Relaxed structures: amorphous SiO2/HfO2 with an oxide layer of 50% Ta and 50% Zr

Each slab has the added oxide between SiO2 below and HfO2 above. Learned potentials melted, quenched and relaxed it. DFT then relaxed only its middle, for up to 12 steps.

A slab (Hf24O114Si24Ta4Zr4), relaxed in r2SCAN:
170
Lattice="10.5 0 0 0 10.5 0 0 0 30" pbc="T T F"
O 4.413 2.258 5.474
O 3.94 5.146 5.524
O 2.058 3.404 5.663
O 4.41 7.723 5.778
O 2.868 0.084 5.935
O 1.858 6.798 5.934
O 5.436 10.142 5.866
Si 3.628 3.621 6.008
O 9.622 7.086 5.982
O 7.02 7.79 6.14
Si 4.308 0.776 6.223
O 0.536 1.276 6.172
Si 3.434 6.524 6.26
Si 5.616 8.594 6.429
O 0.703 9.109 6.353
O 10.113 3.799 6.504
Si 0.883 2.815 6.592
O 7.891 5.193 6.613
Si 0.564 7.515 6.61
Si 8.194 6.815 6.734
Si 1.424 10.497 6.671
O 8.135 2.381 7.325
Si 8.693 3.921 7.277
O 3.928 3.719 7.597
O 4.317 1.161 7.815
O 3.536 6.479 7.87
O 5.439 8.671 8.046
O 1.507 2.741 8.108
O 0.491 7.145 8.207
O 1.609 0.13 8.293
O 6.822 0.281 8.343
O 8.406 7.182 8.314
Si 7.302 1.797 8.609
Si 4.563 2.6 8.552
O 6.127 2.892 8.649
O 8.848 4.271 8.838
Si 1.221 1.483 9.096
Si 6.03 9.64 9.197
Si 9.74 7.282 9.253
Si 3.382 6.97 9.422
O 10.254 1.741 9.588
O 3.004 8.564 9.698
O 9.833 8.732 10.023
O 4.807 10.398 9.959
O 7.788 1.733 10.136
O 4.08 2.827 10.115
O 2.203 6.045 10.108
O 4.843 6.563 10.062
O 2.248 0.92 10.315
Si 8.745 4.747 10.352
O 9.664 6.098 10.368
O 6.865 8.908 10.359
Si 3.277 10.077 10.399
O 7.22 5.187 10.574
Si 9.226 1.869 10.814
Si 5.854 5.862 11.118
O 9.25 3.461 11.289
Si 9.764 9.364 11.549
Si 4.04 3.44 11.637
O 9.493 0.508 11.667
Si 2.042 5.664 11.691
O 5.109 4.645 11.846
O 2.585 4.139 11.862
Si 6.978 8.483 11.924
O 3.362 9.848 11.994
O 6.352 7.016 12.146
O 8.551 8.563 12.282
O 0.6 9.026 12.333
O 2.778 6.875 12.425
O 0.565 5.577 12.462
O 4.354 2.46 12.914
O 6.264 9.462 12.991
Hf 2.356 8.686 13.123
O 7.882 0.658 14.274
O 9.666 3.65 14.291
Ta 0.083 5.33 14.258
Si 6.791 10.006 14.415
O 3.688 7.988 14.591
Zr 4.717 2.093 14.837
O 1.079 7.045 14.918
O 1.929 9.693 15.015
O 1.587 4.536 15.057
O 9.07 6.153 15.108
O 5.418 0.147 15.172
Zr 8.741 2.208 15.312
O 6.63 2.688 15.442
O 2.848 1.869 15.636
O 7.133 8.878 15.579
O 10.134 0.902 15.892
Ta 2.433 7.892 15.89
Zr 1.459 0.655 16.414
O 4.49 3.498 16.411
O 3.255 6.159 16.573
Zr 2.514 4.051 16.676
O 6.543 5.462 16.72
Hf 8.062 6.821 16.654
O 4.012 8.698 17.091
Hf 5.795 9.665 17.086
O 0.93 2.867 17.188
O 8.515 3.16 17.165
Hf 6.417 3.435 17.329
O 9.529 8.081 17.285
O 1.469 8.998 17.455
O 5.893 1.089 17.747
Hf 4.908 6.563 17.654
O 6.524 7.814 17.776
O 1.464 5.173 18.325
O 8.927 5.642 18.322
O 2.226 0.586 18.508
Hf 10.248 3.831 18.472
O 9.306 0.092 18.628
O 4.993 4.815 18.559
Ta 10.27 8.925 18.695
Hf 3.087 9.156 19.027
O 5.107 9.638 19.057
O 3.608 7.158 19.194
O 6.372 2.783 19.428
Hf 5.403 0.963 19.828
O 8.994 2.765 19.787
O 0.995 3.012 19.842
O 1.304 8.14 19.794
O 9.084 8.105 19.915
Hf 1.959 6.15 20.039
O 3.953 2.433 20.213
Ta 8.951 1.042 20.278
Hf 2.099 1.555 20.306
Hf 8.721 6.213 20.254
Hf 5.243 4.131 20.355
O 0.013 5.443 20.645
O 7.198 0.322 20.663
O 3.465 10.381 20.717
O 0.169 0.292 20.762
O 3.465 5.07 20.814
O 7.017 5.216 20.754
O 1.84 1.295 22.4
O 5.341 1.293 22.398
O 8.842 1.293 22.398
O 1.84 6.546 22.407
O 5.34 6.544 22.402
O 8.845 6.542 22.405
O 1.843 4.02 22.6
O 5.341 4.019 22.598
O 8.844 4.017 22.598
O 1.843 9.268 22.597
O 5.343 9.267 22.595
O 8.847 9.266 22.597
Hf 0.093 5.134 22.891
Hf 3.592 5.134 22.89
Hf 7.094 5.131 22.889
Hf 0.094 10.382 22.884
Hf 3.593 10.382 22.883
Hf 7.095 10.38 22.882
Hf 1.842 2.546 23.986
Hf 5.342 2.544 23.983
Hf 8.843 2.544 23.984
Hf 1.843 7.798 23.99
Hf 5.343 7.797 23.986
Hf 8.845 7.796 23.988
O 0.09 1.25 24.356
O 3.595 1.251 24.353
O 7.093 1.252 24.351
O 0.093 3.691 24.413
O 3.591 3.692 24.413
O 7.093 3.692 24.411
O 0.091 6.501 24.366
O 3.598 6.503 24.362
O 7.09 6.503 24.357
O 0.095 8.943 24.413
O 3.592 8.944 24.41
O 7.095 8.944 24.409

A slab (Hf24O114Si24Ta4Zr4), relaxed in r2SCAN:
170
Lattice="10.5 0 0 0 10.5 0 0 0 30" pbc="T T F"
O 0.461 9.756 5.374
O 0.655 1.933 5.479
O 9.621 7.134 5.569
O 3.019 0.403 5.806
O 9.746 4.379 5.873
Si 1.363 0.512 5.983
Si 9.87 8.713 6.067
O 8.379 9.39 6.057
Si 10.28 2.947 6.464
Si 9.252 5.818 6.517
O 5.738 10.232 6.486
O 7.651 5.815 6.922
O 3.642 8.702 6.925
Si 4.124 10.233 6.864
O 8.962 2.128 7.002
O 4.944 6.432 7
Si 7.14 9.61 7.114
O 2.16 6.698 7.463
O 0.056 8.493 7.52
O 1.25 0.537 7.599
Si 3.674 7.267 7.635
Si 6.43 6.566 7.715
O 0.745 3.134 7.779
O 6.796 8.162 7.778
O 10.139 5.967 7.873
Si 0.728 7.141 8.116
O 7.773 0.113 8.228
O 4.055 0.388 8.357
Si 8.644 1.46 8.454
Si 0.999 1.764 8.636
O 10.073 1.299 9.245
O 6.143 5.999 9.236
O 3.961 7.389 9.23
O 2.207 1.865 9.661
O 7.821 2.154 9.71
O 1.023 7.346 9.652
Si 3.524 0.907 9.78
Si 5.203 6.966 10.189
O 4.624 1.838 10.475
O 5.922 8.299 10.745
O 3.135 10.153 10.726
Si 0.422 7.633 11.093
O 6.919 0.132 11.215
Si 7.628 1.598 11.247
O 9.358 7.295 11.171
O 4.668 6.158 11.442
O 0.721 9.201 11.45
Si 6.429 9.274 11.941
Si 4.941 2.427 11.951
O 6.551 2.587 12.014
Si 2.174 9.757 11.961
O 8.975 1.471 12.161
O 4.114 3.791 12.215
O 1.188 6.702 12.159
Si 8.565 7.23 12.591
O 7.776 5.833 12.712
O 7.697 8.579 12.659
Si 4.4 5.285 12.761
O 2.869 8.562 12.821
O 1.755 0.553 12.858
O 4.315 1.457 13.106
O 5.377 9.533 13.139
Si 2.203 7.156 13.331
O 3.132 5.884 13.542
Zr 10.191 0.905 13.657
O 5.561 5.279 13.826
O 9.521 7.238 13.896
Ta 2.841 1.711 14.322
O 0.987 2.278 14.418
Ta 7.356 5.138 14.474
O 9.104 4.226 14.575
O 10.323 9.631 14.553
O 1.459 7.52 14.712
Si 10.452 8.067 14.905
Zr 4.964 9.652 15.097
O 6.683 3.442 15.189
O 3.16 0.267 15.338
O 9.072 1.475 15.313
O 3.927 2.963 15.269
O 4.239 7.846 15.462
O 6.946 9.405 15.628
O 7.265 6.527 15.68
Si 5.394 2.908 16.038
Ta 9.718 3.313 16.131
O 5.748 1.316 16.322
O 10.066 7.669 16.431
O 0.983 3.465 16.732
O 2.518 5.817 16.737
Zr 7.724 0.795 16.779
O 9.183 4.832 17.12
Zr 6.873 8 17.087
Ta 3.585 7.249 17.192
O 5.315 3.805 17.364
O 5.147 9.209 17.437
O 8.61 2.48 17.572
O 8.304 9.582 17.638
O 5.352 6.655 17.853
O 2.418 8.538 17.903
Si 9.896 7.316 17.961
Hf 1.74 4.544 18.238
O 8.348 7.019 18.397
O 0.203 6.095 18.755
O 6.969 0.744 19.035
O 10.369 8.508 18.991
O 3.361 0.65 19.084
O 3.189 3.48 19.056
Hf 8.907 4.478 19.116
Hf 4.989 4.706 19.054
O 3.271 6.013 19.064
O 0.008 0.471 19.329
O 0.229 3.569 19.293
Hf 5.127 10.034 19.275
Hf 1.758 9.815 19.447
O 6.97 5.076 19.451
O 6.714 8.629 19.639
Hf 8.657 9.725 19.672
O 3.981 8.752 20.127
O 8.601 2.964 20.486
O 5.293 3.131 20.473
Hf 7.167 6.86 20.554
Hf 6.904 1.91 20.731
Hf 0.068 2.031 20.685
Hf 3.367 2.06 20.652
Hf 0.057 7.082 20.757
Hf 3.288 7.055 20.783
O 1.612 8.353 20.836
O 8.927 5.686 20.966
O 5.203 6.127 21.025
O 8.794 8.209 21
O 5.266 0.572 21.124
O 1.811 0.492 21.153
O 8.615 0.529 21.2
O 1.739 2.958 21.205
O 1.64 5.836 21.204
O 3.479 1.689 22.812
O 6.981 1.69 22.812
O 10.482 1.688 22.814
O 3.483 6.939 22.81
O 6.985 6.941 22.809
O 10.485 6.94 22.808
O 3.483 4.412 23.007
O 6.98 4.412 23.007
O 10.479 4.412 23.009
O 3.482 9.662 23.005
O 6.984 9.664 23.006
O 10.482 9.661 23.008
Hf 1.731 0.276 23.296
Hf 5.233 0.277 23.294
Hf 8.733 0.277 23.297
Hf 1.731 5.526 23.292
Hf 5.232 5.528 23.293
Hf 8.729 5.526 23.294
Hf 3.481 2.94 24.396
Hf 6.979 2.94 24.396
Hf 10.48 2.94 24.398
Hf 3.482 8.19 24.394
Hf 6.983 8.191 24.394
Hf 10.482 8.188 24.395
O 1.732 1.644 24.769
O 5.231 1.644 24.767
O 8.733 1.645 24.769
O 1.731 4.086 24.82
O 5.231 4.086 24.821
O 8.728 4.086 24.823
O 1.731 6.894 24.763
O 5.234 6.896 24.764
O 8.732 6.895 24.765
O 1.732 9.335 24.822
O 5.231 9.336 24.819
O 8.731 9.337 24.823

A slab (Hf24O114Si24Ta4Zr4), relaxed in r2SCAN:
170
Lattice="10.5 0 0 0 10.5 0 0 0 30" pbc="T T F"
O 3.448 8.718 5.431
O 0.634 7.739 5.586
O 6.03 9.548 5.561
O 8.596 8.468 5.919
O 4.009 0.845 6.027
Si 4.506 9.771 6.142
O 7.993 0.663 6.192
Si 2.166 7.961 6.157
O 9.42 3.087 6.311
Si 7.485 9.611 6.334
O 9.349 5.873 6.402
O 2.666 6.396 6.383
O 3.148 3.468 6.495
Si 9.773 7.464 6.475
O 10.472 0.589 6.577
Si 9.185 1.55 6.87
Si 3.411 1.947 7.09
Si 9.834 4.478 7.116
Si 2.521 4.906 7.091
O 0.948 4.583 7.265
O 1.863 9.152 7.271
Si 1.078 0.036 7.633
O 2.069 1.305 7.748
O 4.611 9.432 7.74
O 7.209 9.273 7.897
O 10.144 7.732 8.052
O 4.399 2.02 8.387
O 3.348 5.159 8.448
O 8.902 1.745 8.471
O 9.188 4.302 8.605
Si 5.838 8.989 8.695
O 0.243 10.16 8.973
O 5.655 7.423 9.083
Si 0 8.577 9.394
Si 9.077 2.982 9.511
Si 4.044 2.103 9.974
Si 3.708 4.924 9.981
O 5.885 9.884 10.023
O 1.259 7.818 10.094
O 5.307 5.109 10.201
O 3.188 3.437 10.32
O 7.79 3.188 10.43
O 10.389 2.923 10.473
Si 5.932 6.578 10.456
O 9.328 8.494 10.494
O 3.286 0.853 10.682
O 5.42 2.252 10.742
O 7.523 6.583 10.73
O 3.026 6.055 10.887
O 0.585 5.427 11.166
Si 1.591 6.694 11.216
Si 6.833 2.421 11.447
Si 8.334 7.753 11.525
Si 6.402 10.113 11.533
O 7.369 0.9 11.677
Si 0.222 3.927 11.707
O 5.243 7.21 11.792
O 7.33 8.907 12.035
Si 3.551 0.466 12.246
O 5.044 10.32 12.415
O 1.361 3.294 12.639
O 9.375 4.176 12.579
O 1.64 7.377 12.688
O 2.465 9.848 12.656
O 9.029 7.035 12.793
O 6.668 3.081 12.89
O 3.381 1.758 13.226
Si 5.1 7.055 13.405
Si 2.374 8.522 13.569
Si 2.111 2.564 13.879
Ta 9.153 5.486 13.945
O 4.781 5.554 13.871
O 3.903 8.064 13.947
O 6.312 7.731 14.218
O 1.167 1.497 14.62
O 0.335 5.385 14.557
Zr 6.992 2.308 14.671
O 6.012 0.58 14.919
O 8.735 1.472 15.021
O 2.592 3.697 14.965
O 8.202 4.216 15
O 1.756 8.784 15.029
Zr 5.842 9.233 15.484
Hf 4.296 4.715 15.628
O 8.554 6.556 15.635
O 6.004 3.607 15.881
Hf 10.318 1.245 16.014
O 2.801 6.075 16.271
Hf 1.071 5.034 16.411
O 7.534 8.997 16.439
O 0.088 3.137 16.631
O 5.476 6.12 16.65
Zr 7.399 5.082 16.742
O 0.378 6.945 16.809
Zr 2.408 8.077 16.8
O 9.985 9.763 16.761
Ta 9.039 7.935 16.929
O 4.332 9.297 16.948
O 3.927 3.654 17.411
O 7.653 6.834 18.01
O 8.779 4.436 18.146
O 9.016 1.363 18.346
O 1.47 9.023 18.288
O 1.171 4.6 18.418
O 1 1.31 18.474
O 6.173 1.347 18.469
O 6.292 4.539 18.519
O 3.8 1.301 18.605
Hf 5.268 6.547 18.642
Hf 10.213 3.068 18.741
O 3.415 7.43 18.694
O 9.46 8.262 18.774
Hf 10.169 10.181 18.838
Ta 4.795 3.104 18.93
O 5.975 8.52 18.912
Ta 5.044 10.236 18.907
O 4.105 5.08 19.523
Hf 2.318 1.242 20.02
Hf 7.599 1.355 20.02
Hf 2.187 8.316 20.037
Hf 2.241 4.736 20.104
Hf 7.73 4.767 20.071
Hf 7.853 7.975 20.056
O 3.536 9.9 20.097
O 8.59 10.054 20.185
O 3.451 2.941 20.331
O 8.805 3.034 20.308
O 0.976 3.013 20.482
O 6.208 3.021 20.516
O 8.839 6.35 20.494
O 1.367 6.536 20.531
O 6.287 6.471 20.459
O 0.95 10.05 20.534
O 6.041 10.42 20.53
O 2.147 1.29 22.188
O 7.397 1.28 22.189
O 2.149 4.779 22.183
O 7.398 4.782 22.186
O 2.149 8.282 22.187
O 7.399 8.276 22.188
O 4.872 1.28 22.381
O 10.12 1.285 22.379
O 4.873 4.78 22.379
O 10.123 4.782 22.375
O 4.873 8.279 22.379
O 10.125 8.285 22.381
Hf 0.74 3.034 22.669
Hf 5.988 3.031 22.671
Hf 0.74 6.531 22.666
Hf 5.991 6.529 22.672
Hf 0.737 10.035 22.671
Hf 5.988 10.029 22.672
Hf 3.403 1.281 23.77
Hf 8.653 1.282 23.772
Hf 3.404 4.779 23.767
Hf 8.656 4.78 23.769
Hf 3.404 8.278 23.769
Hf 8.655 8.28 23.77
O 2.112 3.037 24.144
O 7.363 3.034 24.142
O 2.113 6.531 24.138
O 7.363 6.531 24.145
O 2.111 10.037 24.141
O 7.36 10.03 24.142
O 4.553 3.03 24.195
O 9.804 3.032 24.195
O 4.553 6.529 24.195
O 9.805 6.53 24.191
O 4.551 10.028 24.194
O 9.801 10.033 24.197

A slab (Hf24O114Si24Ta4Zr4), relaxed in r2SCAN:
170
Lattice="10.5 0 0 0 10.5 0 0 0 29" pbc="T T F"
O 6.463 9.793 5.15
O 0.962 0.732 5.203
O 8.982 10.395 5.21
O 3.79 0.089 5.431
O 8.366 7.775 5.388
O 9.45 2.54 5.451
O 7.145 3.904 5.53
Si 7.912 9.303 5.729
Si 9.97 1.032 5.811
O 9.337 5.275 5.761
O 4.889 5.607 5.834
O 4.597 8.189 5.878
Si 5.062 9.721 5.988
Si 2.286 0.317 6.067
O 4.737 3.018 6.074
Si 8.681 3.822 6.098
Si 5.747 4.28 6.265
Si 9.066 6.73 6.442
Si 4.341 6.861 6.739
O 0.046 7.358 6.772
O 1.889 9.407 6.779
O 2.49 1.681 6.941
O 2.732 6.909 7.084
Si 3.699 2.698 7.263
Si 1.471 7.931 7.336
O 9.979 0.842 7.427
O 7.829 9.237 7.362
O 5.452 10.163 7.527
O 8.748 3.639 7.718
O 8.011 6.479 7.702
O 3.157 4.156 7.804
O 6.177 4.528 7.816
O 5.326 6.929 8.048
O 0.675 4.201 8.442
Si 6.609 5.971 8.423
Si 6.807 9.943 8.417
O 4.516 2.015 8.482
O 7.723 0.766 8.799
Si 9.35 0.813 8.92
O 1.239 8.11 8.912
Si 9.722 3.73 8.989
Si 2.129 3.968 9.063
O 2.257 2.439 9.635
O 9.726 2.243 9.668
O 9.958 10.018 9.677
Si 3.644 1.605 9.809
O 6.402 9.45 9.904
O 6.806 5.973 9.974
O 3.397 0.053 10.072
O 9.358 4.885 10.058
Si 0.428 8.776 10.147
O 2.375 4.917 10.349
O 9.919 7.569 10.673
O 4.314 2.323 11.166
Si 9.639 6.057 11.168
O 1.511 9.273 11.203
Si 6.302 10.086 11.422
Si 6.796 5.508 11.493
Si 3.162 9.646 11.507
O 6.655 1.232 11.607
O 6.616 3.886 11.561
O 3.506 8.005 11.723
Si 5.778 2.557 11.933
Si 1.884 4.883 11.91
O 0.434 5.586 12.031
O 4.838 9.958 12.013
O 8.257 5.974 12.06
O 5.546 6.222 12.174
O 7.394 9.357 12.35
O 1.723 3.338 12.506
O 9.599 0.682 12.559
Si 4.14 6.858 12.632
O 2.714 0.302 12.671
O 3.042 5.638 12.74
Zr 10.329 2.22 13.332
Hf 3.16 1.983 13.354
O 5.157 2.74 13.444
O 9.198 3.88 13.57
Hf 8.462 10.098 13.802
O 4.431 7.307 14.155
O 1.348 1.769 14.542
O 7.269 6.247 14.624
O 9.626 8.793 14.583
O 8.885 1.409 14.847
Ta 8.694 4.928 15.018
O 6.759 9.44 15.132
O 9.983 6.263 15.177
O 3.922 1.5 15.251
O 3.904 4.744 15.416
O 7.194 3.683 15.621
O 1.796 7.644 15.587
Zr 5.131 3.264 15.791
Zr 3.594 6.67 15.844
Ta 6.622 7.583 15.763
Ta 0.045 7.926 16.048
O 6.426 1.421 16.235
Hf 5.011 10.401 16.192
O 4.835 8.4 16.39
Zr 1.681 1.251 16.506
O 9.51 4.048 16.52
Ta 8.222 2.052 16.566
O 5.598 6.266 16.838
O 8.114 7.525 16.901
O 0.233 9.72 16.851
O 3.041 10.286 16.927
O 10.2 1.834 17.15
O 2.524 2.909 17.084
O 8.235 0.392 17.814
O 5.074 3.397 17.826
O 3.095 6.71 17.919
O 10.49 7.062 17.874
O 7.98 3.165 18.173
O 5.242 10.463 18.155
O 1.537 0.966 18.644
Hf 10.079 3.574 18.576
Hf 10.282 10.478 18.68
Hf 5.122 6.888 18.795
Hf 3.12 3.469 18.881
Hf 8.374 7.017 18.926
O 1.358 4.554 18.956
O 6.649 8.243 19.03
Hf 3.191 10.303 18.985
O 6.785 5.658 19.12
Hf 1.597 6.991 19.156
O 1.46 8.937 19.217
Hf 6.938 10.362 19.251
Hf 6.438 3.578 19.356
O 9.352 5.243 19.531
O 9.184 8.852 19.544
O 3.798 1.719 19.61
O 9.743 1.809 19.625
O 4.277 5.074 19.599
O 4.082 8.537 19.611
O 6.506 1.676 19.814
O 2.745 3.439 21.193
O 7.997 3.452 21.172
O 2.747 6.938 21.186
O 8 6.949 21.17
O 2.744 10.45 21.186
O 7.997 10.456 21.172
O 0.023 3.45 21.385
O 5.27 3.45 21.375
O 5.271 6.948 21.366
O 0.025 6.952 21.377
O 0.022 10.452 21.382
O 5.268 10.452 21.37
Hf 4.15 1.7 21.672
Hf 9.407 1.702 21.664
Hf 4.153 5.198 21.671
Hf 9.408 5.202 21.66
Hf 4.154 8.698 21.663
Hf 9.409 8.702 21.661
Hf 1.488 3.447 22.777
Hf 6.742 3.452 22.757
Hf 1.49 6.947 22.771
Hf 6.741 6.951 22.752
Hf 1.49 10.448 22.773
Hf 6.738 10.452 22.755
O 8.029 1.705 23.129
O 2.78 5.196 23.145
O 8.029 5.205 23.124
O 2.781 8.693 23.134
O 8.029 8.702 23.122
O 0.338 1.699 23.201
O 2.781 1.692 23.15
O 5.59 1.702 23.191
O 0.337 5.202 23.197
O 5.59 5.205 23.191
O 0.339 8.699 23.198
O 5.59 8.702 23.185

A slab (Hf24O114Si24Ta4Zr4), relaxed in r2SCAN:
170
Lattice="10.5 0 0 0 10.5 0 0 0 30" pbc="T T F"
O 3.967 4.629 5.418
O 3.258 1.998 5.653
O 1.226 3.705 5.709
O 4.621 7.228 5.751
Si 2.859 3.557 6.013
O 6.643 5.344 6.081
Si 5.016 5.669 6.165
O 6.356 9.007 6.415
O 9.648 1.973 6.481
O 9.304 4.615 6.461
O 8.404 7.239 6.519
O 3.869 9.921 6.47
O 8.76 9.915 6.642
Si 10.417 3.417 6.691
Si 4.815 8.59 6.685
Si 8.084 5.656 6.846
Si 3.644 0.997 6.9
Si 7.81 8.662 7.047
Si 8.967 0.831 7.43
O 5.014 1.647 7.488
O 2.965 3.715 7.624
O 4.716 5.544 7.743
O 2.458 1.23 8.042
O 7.546 1.38 7.988
O 0.539 3.223 8.21
O 4.599 8.04 8.214
O 2.336 6.853 8.398
O 8.011 5.58 8.474
Si 6.07 1.26 8.635
Si 2.073 2.758 8.576
Si 3.93 6.607 8.64
O 9.85 0.458 8.724
O 7.625 8.585 8.68
O 5.637 10.237 9.004
O 10.43 6.488 9.198
O 0.984 8.976 9.29
Si 1.233 7.362 9.473
Si 9.278 5.336 9.559
O 8.88 3.669 9.733
Si 6.622 9.201 9.795
O 5.912 2.258 9.925
Si 0.277 10.323 9.888
O 2.399 3.09 10.098
O 4.29 6.158 10.149
O 1.482 0.743 10.44
O 6.076 7.943 10.599
O 1.705 6.88 10.915
O 7.207 10.093 11.027
Si 2.404 1.846 11.138
O 9.559 5.28 11.218
O 3.907 1.295 11.294
Si 5 7.027 11.307
O 9.886 10.236 11.261
Si 5.218 2.276 11.409
Si 8.881 3.748 11.376
O 9.421 2.322 11.976
O 3.829 7.88 12.018
O 4.765 3.644 12.11
O 7.584 4.144 12.289
Si 2.413 7.103 12.334
O 6.242 1.573 12.448
O 5.767 6.115 12.415
Si 6.808 0.079 12.521
Si 9.611 0.771 12.492
O 1.807 2.405 12.52
Si 7.123 5.467 13.125
O 2.846 5.725 13.082
O 1.384 8.053 13.112
O 8.256 0.21 13.301
O 8.305 6.537 13.314
O 5.686 9.663 13.262
O 0.194 0.658 13.696
Zr 4.292 4.601 13.827
O 3.066 0.129 13.961
Si 4.46 9.814 14.344
Ta 1.95 1.952 14.355
O 6.379 5.016 14.525
O 3.56 2.913 14.642
O 3.749 8.376 14.722
Zr 1.605 9.14 14.746
Hf 9.426 6.91 14.89
O 10.073 8.854 15.092
O 0.943 3.168 15.239
O 9.573 5.021 15.44
O 5.101 0.02 15.64
O 1.556 7.004 15.58
Hf 9.485 0.203 15.813
O 1.265 0.651 15.777
O 4.233 5.72 15.751
O 9.097 2.104 15.909
O 7.857 7.079 15.936
Ta 3.202 7.231 16.42
Hf 6.27 6.051 16.537
Ta 9.98 3.651 16.597
O 2.343 9.086 16.717
O 7.88 9.855 16.778
O 5.288 7.831 16.874
Hf 5.818 9.768 17.32
O 5.993 4.181 17.561
O 0.929 4.643 17.573
O 10.303 10.295 17.648
Zr 1.948 0.325 17.715
O 2.958 2.22 17.895
O 8.658 3.936 17.907
O 6.125 1.152 18.217
O 0.414 2.265 18.272
Hf 4.894 2.801 18.337
O 3.227 6.825 18.26
O 7.188 6.323 18.376
O 10.134 7.537 18.419
O 3.897 10.065 18.369
Zr 8.899 9.076 18.534
Ta 1.814 3.679 18.904
O 6.813 9.106 19.071
O 3.641 4.217 19.227
Hf 7.44 4.304 19.408
O 1.608 0.179 19.758
O 8.782 0.146 19.9
Hf 10.319 1.459 20.047
O 1.555 5.369 20.038
O 5.918 2.825 20.096
Hf 3.568 6.184 20.111
Hf 10.374 6.574 20.092
Hf 6.759 7.239 20.072
Hf 6.785 0.861 20.162
O 5.581 5.571 20.197
Hf 3.407 9.649 20.234
O 8.739 5.46 20.319
O 8.627 2.682 20.46
O 4.818 7.991 20.506
O 8.712 8.028 20.542
O 1.373 2.811 20.56
O 1.983 8.03 20.582
O 5.097 0.129 20.726
O 3.426 1.525 22.203
O 6.923 1.527 22.202
O 10.421 1.525 22.199
O 3.425 6.775 22.202
O 6.919 6.776 22.204
O 10.424 6.774 22.199
O 3.427 4.052 22.395
O 6.92 4.053 22.396
O 10.425 4.05 22.394
O 3.426 9.302 22.395
O 6.922 9.304 22.393
O 10.424 9.302 22.394
Hf 1.676 2.936 22.682
Hf 5.173 2.935 22.686
Hf 8.672 2.937 22.683
Hf 1.674 8.188 22.681
Hf 5.174 8.185 22.684
Hf 8.673 8.188 22.683
Hf 3.426 0.271 23.786
Hf 6.924 0.273 23.786
Hf 10.425 0.275 23.783
Hf 3.426 5.522 23.785
Hf 6.923 5.521 23.788
Hf 10.425 5.522 23.782
O 1.67 1.568 24.156
O 5.178 1.566 24.162
O 8.676 1.566 24.158
O 1.677 4.374 24.209
O 5.172 4.372 24.217
O 8.673 4.372 24.209
O 1.671 6.816 24.152
O 5.174 6.815 24.16
O 8.675 6.813 24.153
O 1.676 9.626 24.207
O 5.175 9.623 24.213
O 8.673 9.624 24.209
